Relaxed structures: AlP/In0.3125Ga0.6875P on Al0.125Ga0.875P(001)

Each layer is strained to the substrate's lattice, and an alloy is one quasirandom cell.

Bulk In0.3125Ga0.6875P, strained in its (001) plane (11 Ga, 5 In and 16 P atoms), relaxed in r2SCAN+rVV10:
32
Lattice="7.6919 0 0 0 7.6919 0 0 0 11.413" pbc="T T T"
In 0.012 3.882 0.71
Ga 3.841 3.889 0.713
In 0.015 7.649 0.713
In 3.836 7.661 0.716
P 2.015 3.848 2.235
P 5.678 3.959 2.155
P 1.924 0.005 2.336
P 5.773 7.583 2.255
In 5.76 1.95 3.637
Ga 5.753 5.746 3.645
Ga 1.943 1.945 3.662
Ga 1.939 5.751 3.651
P 7.676 5.75 5.002
P 3.861 5.764 5.022
P 0.088 1.935 5.109
P 3.764 1.926 5.127
Ga 3.849 3.876 6.42
Ga 7.687 3.874 6.423
Ga 3.848 7.659 6.416
Ga 7.686 7.658 6.419
P 1.926 3.945 7.732
P 5.749 0.001 7.818
P 5.763 3.846 7.799
P 1.935 7.587 7.751
In 1.945 1.933 9.195
Ga 5.743 1.94 9.199
Ga 1.943 5.75 9.181
Ga 5.748 5.754 9.189
P 0.015 5.767 10.485
P 7.594 1.917 10.604
P 3.828 5.683 10.585
P 3.936 2.021 10.706

A superlattice of the two layers (24 Al, 15 Ga, 9 In and 48 P atoms), relaxed in r2SCAN:
96
Lattice="7.6919 0 0 0 7.6919 0 0 0 33.5764" pbc="T T T"
Al 0.025 3.861 0.714
Al 3.825 3.862 0.729
Al 0.024 7.674 0.671
Al 3.826 7.676 0.714
P 5.781 7.69 2.037
P 5.775 3.848 2.056
P 1.921 3.865 2.105
P 1.914 7.673 2.084
Al 1.921 1.919 3.433
Al 5.773 1.919 3.416
Al 5.773 5.773 3.421
Al 1.921 5.774 3.467
P 3.851 1.921 4.789
P 7.688 1.922 4.794
P 3.859 5.771 4.803
P 7.681 5.77 4.807
Al 3.85 0.003 6.162
Al 7.688 0.003 6.162
Al 3.85 3.843 6.162
Al 7.688 3.843 6.162
P 1.922 0.001 7.52
P 5.77 0.002 7.526
P 1.921 3.846 7.525
P 5.771 3.845 7.53
Al 1.918 1.92 8.888
Al 5.773 1.92 8.889
Al 1.918 5.773 8.889
Al 5.773 5.773 8.89
P 3.847 1.92 10.24
P 3.847 5.773 10.245
P 7.689 1.912 10.261
P 7.69 5.78 10.265
Al 3.849 0.004 11.609
Al 3.849 3.843 11.595
Al 7.686 3.844 11.609
Al 7.686 0.004 11.653
P 1.928 3.838 12.948
P 1.947 0.01 12.991
P 5.742 0.004 13.012
P 5.761 3.844 12.97
Al 1.946 1.945 14.348
Al 1.943 5.75 14.312
Al 5.742 1.944 14.365
Al 5.741 5.75 14.356
P 0.018 5.767 15.617
P 0.006 1.924 15.65
P 3.818 5.675 15.725
P 3.835 2.025 15.76
In 0.031 3.861 17.221
Ga 3.815 3.868 17.231
In 0.038 7.675 17.216
In 3.813 7.681 17.222
P 5.677 3.934 18.639
P 5.774 7.599 18.731
P 2.011 3.844 18.764
P 1.924 0.007 18.858
In 5.76 1.944 20.14
Ga 5.753 5.746 20.11
Ga 1.942 1.943 20.178
Ga 1.937 5.751 20.162
P 7.666 5.75 21.488
P 3.871 5.764 21.508
P 0.085 1.932 21.61
P 3.768 1.923 21.628
Ga 3.853 3.878 22.907
Ga 7.684 3.876 22.909
Ga 3.852 7.655 22.906
Ga 7.683 7.654 22.908
P 1.925 3.946 24.213
P 1.934 7.584 24.232
P 5.751 -0.001 24.303
P 5.765 3.847 24.282
In 1.943 1.931 25.674
Ga 5.744 1.94 25.674
Ga 1.942 5.75 25.659
Ga 5.75 5.754 25.664
P 0.013 5.766 26.958
P 7.591 1.916 27.08
P 3.832 5.685 27.052
P 3.94 2.021 27.175
In 0.007 3.883 28.592
Ga 3.847 3.893 28.585
In 0.009 7.646 28.597
In 3.845 7.659 28.592
P 5.674 3.968 30.038
P 2.021 3.851 30.092
P 5.771 7.576 30.145
P 1.929 0.004 30.196
Ga 1.949 1.949 31.505
In 5.755 1.953 31.505
Ga 1.945 5.75 31.505
Ga 5.748 5.743 31.545
P 0.103 1.945 32.948
P 0.011 5.743 32.872
P 3.836 5.762 32.915
P 3.753 1.93 32.99
